Relaxed structures: amorphous La52Ti40Ge8 oxide

A learned potential made each cell by melting and quenching, and DFT then relaxed it at 0 K.

A cell of the glass, with its volume free (Ge3La18O61Ti14), relaxed in r2SCAN+rVV10:
96
Lattice="11.0611 0 0 0 11.0611 0 0 0 11.0611" pbc="T T T"
O 7.41 2.99 0.029
O 7.393 0.148 0.104
O 3.517 6.216 0.123
O 2.963 8.992 0.071
O 0.145 4.491 0.152
O 7.296 6.344 0.348
La 9.709 6.718 0.475
La 5.602 4.465 0.643
O 3.307 3.514 0.736
O 9.998 0.019 1.344
La 1.007 9.57 1.31
Ti 7.414 1.715 1.408
La 11.001 2.25 1.357
O 5.391 8.355 1.417
O 8.746 8.816 1.67
O 0.52 7.279 1.759
La 2.066 5.402 2.036
O 4.434 10.772 2.122
O 8.822 2.556 2.227
O 5.965 2.318 2.291
O 1.411 0.524 2.45
La 3.239 1.931 2.546
O 9.156 5.972 2.62
O 1.267 3.362 2.693
Ti 4.32 9.047 2.72
O 7.601 0.175 2.79
La 7.086 7.523 2.782
O 6.155 5.31 2.886
Ti 9.107 10.147 2.892
O 3.897 6.861 3.211
O 10.872 9.492 3.315
O 3.751 4.146 3.433
O 2.535 8.952 3.423
La 8.113 4.206 3.726
La 10.508 7.318 4.066
O 5.51 9.128 4.07
Ti 4.787 5.322 4.162
La 5.892 0.435 4.323
O 8.55 8.958 4.31
O 1.531 6.139 4.355
O 3.35 0.958 4.693
Ti 2.786 7.479 4.705
La 1.242 10.648 4.727
O 9.669 0.258 4.76
O 10.087 3.346 4.869
O 7.648 6.358 4.93
O 7.563 2.186 5.25
Ti 9.434 1.869 5.629
O 5.676 4.316 5.58
O 4.145 6.492 5.613
O 1.159 8.377 5.714
Ti 8.732 9.841 5.988
La 0.696 4.545 6.148
O 3.551 8.974 6.138
O 1.157 1.576 6.215
Ti 2.999 1.979 6.229
O 7.135 10.601 6.219
O 2.921 3.76 6.323
O 10.019 6.267 6.318
O 5.089 1.852 6.394
Ge 6.589 3.09 6.475
Ti 8.098 6.199 6.61
O 7.99 4.275 6.863
O 8.328 8.252 6.893
La 5.795 8.763 7.144
O 10.216 10.099 7.091
O 1.872 6.432 7.33
Ti 2.371 8.25 7.318
O 9.664 1.894 7.384
O 6.451 6.554 7.526
La 4.231 5.346 7.66
O 3.116 1.3 7.961
La 10.441 7.93 8.095
O 6.582 2.521 8.181
Ti 4.995 1.335 8.297
La 0.532 0.599 8.374
O 10.931 4.274 8.423
O 1.454 9.322 8.429
O 3.803 7.673 8.624
O 5.33 10.708 8.551
La 8.685 3.309 9.08
O 8.748 6.269 9.098
O 2.487 4.129 9.276
O 5.759 5.178 9.54
O 6.49 8.385 9.533
Ti 6.958 6.62 9.578
Ge 0.891 4.904 9.669
O 0.999 6.687 9.896
O 9.814 1.092 9.997
O 4.546 2.02 10.015
Ti 2.812 7.457 10.208
Ge 2.934 2.697 10.29
O 10.071 9.195 10.252
O 1.586 1.615 10.471
Ti 9.154 10.685 10.832
La 5.347 9.977 10.86

A cell of the glass, with its volume free (Ge3La20O66Ti15), relaxed in r2SCAN+rVV10:
104
Lattice="11.4008 0 0 0 11.4008 0 0 0 11.4008" pbc="T T T"
O 1.246 4.089 0.401
O 10.932 6.65 0.422
O 5.594 4.744 0.496
O 8.314 5.119 0.492
O 9.269 0.501 0.694
Ti 2.087 2.369 0.674
O 1.074 0.857 0.771
O 2.867 6.088 0.91
O 3.867 2.326 1.176
Ti 7.156 3.937 1.244
O 6.839 7.407 1.322
O 1.038 8.807 1.297
O 4.856 9.201 1.29
O 9.07 9.192 1.297
La 10.66 3.324 1.728
La 9.026 6.941 2.04
La 4.792 6.542 2.122
La 10.677 10.605 2.14
O 8.356 2.873 2.193
La 2.85 10.085 2.171
La 7.059 10.087 2.201
La 1.205 6.536 2.537
O 1.616 2.712 2.709
O 10.541 5.206 2.88
O 6.214 4.239 3.11
O 3.113 7.936 3.136
O 5.866 0.72 3.425
La 4.137 2.681 3.41
O 10.866 8.051 3.522
O 8.798 11.045 3.618
O 1.216 0.17 3.66
O 3.418 4.995 3.749
O 10.528 2.368 3.951
Ti 0.852 1.857 4.23
O 8.226 6.18 4.212
La 8.107 1.784 4.268
O 5.605 6.701 4.291
O 6.364 9.61 4.447
O 3.704 10.399 4.437
Ti 6.717 5.294 4.587
O 0.91 5.67 4.858
Ti 5.403 11.11 4.923
Ti 2.395 4.796 5.199
Ge 11.312 8.337 5.188
O 2.169 3.001 5.28
La 10.06 5.031 5.281
La 4.127 8.103 5.26
O 10.897 9.989 5.518
O 4.435 1.4 5.608
O 7.891 3.918 5.554
O 1.638 8.269 5.621
La 8.514 9.976 5.871
O 6.853 0.443 6.034
O 0.452 1.229 6.044
La 1.853 10.744 6.154
O 10.428 7.278 6.338
O 5.793 4.995 6.352
O 9.1 0.922 6.712
O 2.878 5.501 6.85
O 4.919 9.826 6.755
O 10.724 3.465 7.09
O 7.386 8.049 7.085
Ge 10.585 1.701 7.201
Ge 4.284 1.615 7.329
Ti 7.377 4.377 7.404
O 4.752 7.19 7.719
O 2.766 0.889 7.809
O 4.076 3.3 7.833
Ti 4.602 5.399 7.797
O 8.773 5.505 7.792
Ti 7.349 0.862 7.895
Ti 5.989 8.929 7.901
La 1.404 7.367 7.954
Ti 9.219 7.63 8.044
O 9.529 9.347 8.009
O 7.603 2.768 8.066
La 1.641 3.181 8.154
O 1.675 9.606 8.153
O 7.137 10.397 8.227
O 5.544 1.157 8.478
O 0.021 1.346 8.695
O 6.142 4.89 8.864
O 10.803 7.297 9.108
O 0.913 5.076 9.291
O 8.493 0.777 9.439
O 3.629 5.179 9.662
O 8.355 7.512 9.737
O 5.526 8.725 9.768
La 1.496 11.272 9.829
La 10.057 5.171 9.926
O 2.527 2.307 10.243
La 4.877 2.999 10.314
O 1.848 7.411 10.31
La 8.729 9.94 10.272
La 6.443 6.59 10.551
O 11.077 9.779 10.634
Ti 2.179 5.524 10.725
O 9.864 2.995 10.839
Ti 8.617 1.729 10.987
Ti 0.335 8.132 11.083
Ti 5.036 9.98 11.061
O 3.464 10.835 11.117
O 6.969 2.574 11.356
O 6.57 10.852 11.385

A cell of the glass, with its volume free (Ge3La18O61Ti14), relaxed in r2SCAN+rVV10:
96
Lattice="11.0065 0 0 0 11.0065 0 0 0 11.0065" pbc="T T T"
O 7.578 10.851 0.2
Ti 6.33 9.539 0.301
La 9.958 9.758 0.342
La 4.314 6.56 0.643
Ti 2.967 9.983 0.573
Ti 10.976 5.545 0.85
O 1.911 2.44 1.12
O 10.744 0.974 1.162
O 10.912 7.395 1.324
O 7.479 4.306 1.4
O 5.927 8.254 1.514
O 2.074 5.956 1.704
O 1.162 9.76 1.677
O 3.345 0.316 1.839
Ti 1.409 0.822 1.941
O 4.519 3.101 1.918
O 3.352 8.414 1.852
La 7.839 6.754 2.144
Ti 1.614 7.737 2.105
La 9.15 2.495 2.344
O 10.714 4.455 2.294
O 8.602 9.088 2.391
Ti 6.076 3.877 2.531
O 5.445 5.698 2.555
O 6.108 10.531 2.947
O 6.935 2.322 3.087
La 2.02 3.877 3.202
O 9.122 0.448 3.408
Ge 7.79 10.348 3.373
O 1.326 1.425 3.616
La 4.835 1.396 3.834
O 8.073 4.711 3.839
O 9.509 6.86 3.939
O 1.48 7.865 3.854
La 4.632 8.803 3.874
La 10.452 9.111 4.064
O 6.473 7.288 4.215
O 5.355 3.9 4.367
Ti 9.866 5.107 4.474
Ti 5.423 5.791 4.637
O 3.452 10.694 4.681
O 9.914 3.085 4.776
O 0.801 5.067 4.758
O 3.863 6.635 4.917
O 7.979 9.603 4.986
O 2.963 2.522 5.246
Ti 2.042 0.625 5.419
O 6.567 0.994 5.441
O 0.865 10.284 5.409
La 7.435 3.224 5.634
La 1.682 6.791 5.999
La 8.028 7.412 5.997
O 9.401 5.231 6.242
O 6.326 5.534 6.248
O 10.459 8.05 6.28
O 5.59 9.203 6.391
Ti 6.849 10.552 6.512
Ti 10.539 2.854 6.56
O 0.619 1.456 6.685
O 3.079 0.749 7.122
Ti 3.395 2.619 7.066
O 9.01 2.243 7.243
O 5.142 2.848 7.211
O 3.026 4.59 7.265
La 10.687 10.124 7.506
O 8.37 10.267 7.513
O 2.112 8.824 7.673
O 0.318 3.859 7.983
O 6.014 0.262 8.068
La 4.221 9.926 8.23
O 7.999 7.114 8.298
La 5.55 4.803 8.352
O 1.395 6.379 8.456
La 9.95 5.687 8.615
O 7.911 4.387 8.737
Ti 2.195 4.604 8.927
O 2.679 2.751 9.063
Ge 1.543 8.013 9.129
La 7.888 1.127 9.167
O 10.113 0.294 9.504
O 10.904 8.464 9.459
O 5.765 8.454 9.683
Ge 7.171 7.377 9.763
O 3.654 5.174 9.858
La 0.397 2.108 10.095
O 6.198 3.01 10.217
O 0.805 4.697 10.44
O 2.717 8.261 10.403
O 2.108 0.112 10.481
O 6.464 5.915 10.472
Ti 7.746 4.047 10.555
O 9.039 2.766 10.732
O 4.705 10.45 10.83
La 4.067 1.969 10.955
O 9.327 5.599 11
O 8.047 8.269 10.958

A cell of the glass, with its volume free (Ge3La20O66Ti15), relaxed in r2SCAN+rVV10:
104
Lattice="11.4544 0 0 0 11.4544 0 0 0 11.4544" pbc="T T T"
La 10.311 11.27 0.026
O 7.79 0.31 0.162
O 8.901 9.327 0.241
O 5.309 6.247 0.432
Ti 7.161 9.956 0.437
La 7.159 4.929 0.513
O 3.106 1.8 0.745
O 3.83 8.637 0.781
La 3.395 4.485 0.871
O 5.479 10.882 1.14
Ge 10.495 2.986 1.249
La 5.66 1.695 1.356
O 0.104 7.273 1.652
Ti 3.842 10.142 1.707
O 1.989 10.61 1.706
O 8.832 3.249 1.771
Ti 0.805 9.093 1.845
O 0.463 3.757 1.899
O 6.986 8.871 1.977
O 10.563 1.33 2.146
O 5.398 3.895 2.166
La 9.071 7.693 2.17
O 2.952 6.09 2.252
O 10.74 9.865 2.281
La 4.943 7.265 2.595
O 7.039 5.882 2.745
La 1.678 1.657 2.813
O 4.098 0.969 3.131
O 7.122 1.534 3.172
Ti 8.979 1.679 3.224
La 0.918 5.636 3.314
O 9.846 5.675 3.256
O 4.418 9.484 3.251
O 1.265 8.617 3.739
O 2.316 3.591 3.847
Ti 6.128 4.582 3.801
La 6.721 10.366 3.833
O 8.895 0.166 4.303
O 8.788 8.744 4.255
O 9.387 2.835 4.534
O 1.028 0.304 4.635
Ge 4.504 1.455 4.744
Ti 9.432 4.857 4.749
O 5.076 5.687 4.69
La 10.699 10.096 4.791
O 5.334 2.991 4.963
O 7.498 4.379 5.091
O 6.401 8.594 5.304
O 11.118 4.821 5.38
Ti 2.083 8.281 5.385
O 5.65 0.332 5.531
O 1.952 6.482 5.481
O 3.167 1.508 5.889
La 7.477 1.994 5.899
La 2.762 4.068 6.022
O 9.016 6.401 5.975
Ti 8.195 8.119 5.97
O 3.63 9.05 6.02
Ge 1.17 0.852 6.298
O 0.727 8.702 6.503
O 10.854 0.208 6.661
O 0.959 2.506 6.799
Ti 5.202 8.356 6.845
O 9.283 9.247 6.874
La 6.335 5.408 6.991
La 11.273 6.43 7.066
O 7.127 7.671 7.475
O 1.87 11.267 7.533
O 7.838 0.271 7.562
O 4.615 6.851 7.6
La 4.184 11.384 7.648
O 4.565 4.029 7.692
O 7.656 3.446 7.845
Ti 9.58 11.256 7.896
O 1.509 4.998 8.016
O 5.172 9.432 8.242
O 10.275 4.729 8.486
O 5.32 1.671 8.647
O 9.78 1.264 8.987
La 0.195 2.837 8.993
Ti 8.587 4.493 9.044
La 1.078 9.579 9.069
Ti 4.434 3.176 9.261
O 11.092 7.483 9.3
O 2.479 7.653 9.345
O 10.078 10.131 9.286
O 7.487 5.883 9.438
O 2.74 2.352 9.471
Ti 2.132 5.884 9.459
La 8.651 8.159 9.455
La 7.443 1.559 9.602
O 3.633 5.075 10.01
O 3.442 10.955 10.034
La 4.739 7.736 10.129
O 0.876 0.313 10.325
O 6.654 9.081 10.427
O 8.451 3.501 10.491
Ti 2.546 0.88 10.657
O 5.565 3.224 10.794
O 1.054 5.622 10.933
O 10.91 2.392 11.156
Ti 11.303 7.071 11.171
O 9.543 6.634 11.386
O 0.454 8.979 11.374

A cell of the glass, with its volume free (Ge3La18O63Ti15), relaxed in r2SCAN+rVV10:
99
Lattice="11.085 0 0 0 11.085 0 0 0 11.085" pbc="T T T"
O 9.59 9.484 0.047
La 5.188 6.303 0.054
O 8.351 2.098 0.159
Ti 6.781 1.058 0.363
O 1.545 9.67 0.369
O 11.058 7.122 0.745
O 4.885 0.727 0.881
O 2.236 1.318 0.864
Ti 7.552 3.983 0.927
O 3.754 4.368 0.922
Ti 7.299 9.142 0.882
Ti 3.898 2.431 1.028
O 9.345 4.786 0.957
Ti 0.047 8.885 0.98
La 10.649 2.713 1.08
O 6.061 2.716 1.274
O 5.616 8.768 1.405
O 10.851 0.478 1.622
La 1.722 5.764 1.738
O 6.641 5.306 1.76
O 3.718 7.111 1.817
O 7.412 11.048 1.8
Ti 1.513 0.051 1.968
O 8.174 8.488 2.567
O 3.353 9.962 2.608
O 8.47 3.21 2.679
O 0.359 9.357 2.726
O 3.741 2.437 2.806
O 0.395 3.997 2.788
Ti 4.366 8.35 2.984
La 5.408 0.578 3.282
La 9.566 5.422 3.341
La 9.373 10.64 3.271
La 4.943 4.588 3.396
O 1.615 0.735 3.645
O 0.479 6.688 3.78
O 5.611 7.06 3.833
O 2.687 5.269 3.976
Ti 7.235 8.138 4.128
O 5.823 9.519 4.076
O 7.7 0.89 4.344
Ge 8.194 2.619 4.32
O 10.067 1.857 4.431
O 3.235 7.847 4.444
La 1.667 3.003 4.548
O 6.284 2.914 4.572
La 1.825 9.753 4.825
O 8.264 6.731 4.891
Ti 1.694 6.425 5.092
O 8.708 4.032 5.249
O 8.302 9.286 5.156
O 3.759 3.3 5.346
O 10.632 10.457 5.577
O 5.354 5.354 5.675
Ti 4.639 7.002 5.705
O 5.049 0.776 5.775
Ti 10.425 1.109 6.049
Ge 5.132 2.57 6.041
O 0.657 5.017 6.004
O 1.004 7.956 6.105
La 7.204 10.869 6.352
La 7.391 5.378 6.646
O 6.002 7.79 6.576
O 0.909 1.748 6.679
O 3.148 6.614 6.718
La 9.91 8.258 6.737
O 3.226 9.749 6.659
O 8.864 1.377 6.952
O 6.249 3.125 7.348
Ti 4.072 11.083 7.51
O 3.937 1.978 7.677
Ge 0.406 4.955 7.763
O 8.404 6.946 8.096
O 5.637 10.515 8.057
O 8.645 9.906 8.226
O 1.816 4.092 8.4
O 9.997 4.228 8.386
O 0.253 6.576 8.428
La 2.29 8.018 8.359
O 0.164 9.413 8.651
La 6.65 8.512 8.781
La 8.428 2.568 8.923
La 1.59 1.656 8.998
Ti 4.974 2.931 8.955
O 2.995 10.876 9.033
O 4.645 4.698 9.305
Ti 9.954 10.306 9.447
O 10.394 1.013 9.518
O 6.23 1.844 9.71
O 4.52 8.147 9.682
O 3.513 2.592 10.126
Ti 2.699 4.535 10.051
O 7.451 4.556 10.233
La 9.414 6.212 10.157
O 2.616 6.269 10.354
O 6.781 10.328 10.59
O 7.454 7.63 10.867
O 1.19 3.973 10.992
La 3.915 9.94 11.054

A cell of the glass, with its volume free (Ge3La20O66Ti15), relaxed in r2SCAN+rVV10:
104
Lattice="11.4453 0 0 0 11.4453 0 0 0 11.4453" pbc="T T T"
O 4.506 7.464 0.025
La 1.199 7.04 0.192
La 7.017 6.866 0.371
Ti 4.581 9.236 0.512
O 2.441 0.742 0.591
O 6.471 9.174 0.551
O 9.467 1.466 0.69
Ti 4.593 4.441 0.772
O 8.56 4.991 0.986
O 0.132 5.083 0.967
La 1.34 3.026 1.06
O 10.141 7.359 1.22
O 5.326 2.972 1.408
O 2.939 5.202 1.415
O 10.551 10.554 1.491
Ti 10.041 5.662 1.723
La 7.655 2.939 1.771
La 1.466 10.262 2.021
O 6.915 0.555 2.105
La 4.434 0.915 2.103
O 5.372 5.638 2.127
O 4.173 9.838 2.148
Ti 10.19 0.738 2.262
O 2.465 7.695 2.451
O 0.502 1.086 2.591
O 7.561 7.282 2.609
O 9.884 2.783 2.791
Ti 3.55 6.283 2.842
La 9.127 9.03 2.761
O 2.739 2.492 2.861
O 0.187 8.681 3.391
O 7.598 4.728 3.585
O 10.411 5.444 3.617
O 9.21 0.038 3.703
Ti 6.568 6.28 3.681
O 2.638 11.356 3.721
Ti 7.113 0.12 3.942
Ge 10.452 3.72 4.128
O 6.984 9.77 4.067
Ti 1.816 1.504 4.183
O 2.409 5.787 4.159
O 4.837 7.075 4.162
Ti 1.373 7.502 4.227
O 5.236 0.347 4.255
O 6.941 2.28 4.278
La 4.371 9.557 4.491
O 0.626 3.305 4.583
O 9.384 8.467 4.987
Ti 7.188 3.778 5.15
O 2.246 8.685 5.194
O 0.586 0.626 5.369
O 5.527 4.669 5.395
O 7.187 6.702 5.419
O 9.274 3.718 5.477
La 11.204 9.962 5.473
O 2.917 2.089 5.702
O 0.407 6.954 5.715
La 9.648 6.281 5.905
O 7.261 0.223 5.968
La 2.126 4.362 6.133
La 5.272 1.502 6.324
Ti 5.301 6.386 6.289
O 5.34 8.456 6.512
La 7.731 9.31 6.463
O 4.055 10.847 6.759
La 9.124 1.502 6.863
O 7.165 2.982 6.918
O 3.538 6.211 6.946
O 9.623 10.658 7.101
La 1.86 0.602 7.422
O 0.134 4.863 7.495
O 0.794 9.782 7.526
O 11.281 1.814 7.735
O 9.326 7.73 7.693
La 1.421 7.594 7.806
Ge 4.732 9.577 7.797
O 6.083 6.152 7.879
O 1.982 3.121 8.372
O 4.811 3.53 8.437
O 6.223 10.139 8.536
Ti 11.384 3.385 8.608
O 9.419 3.332 8.735
O 3.573 8.702 8.742
La 7.193 4.254 8.985
O 3.654 0.98 9.169
La 10.678 10.373 9.214
Ti 3.493 2.791 9.341
La 4.23 6.35 9.388
O 9.039 0.664 9.46
Ge 9.368 7.608 9.451
O 2.022 6.335 9.723
O 1.259 11.391 9.681
O 11.115 7.878 9.763
O 8.397 6.251 9.918
O 8.675 9.117 10.11
Ti 9.394 2.193 10.383
O 11.265 2.883 10.445
La 7.114 10.893 10.616
Ti 2.811 11.205 10.594
O 7.663 2.696 10.713
O 5.698 5.04 10.861
O 3.321 3.486 11.024
O 4.741 10.914 11.074
O 2.494 9.513 11.417
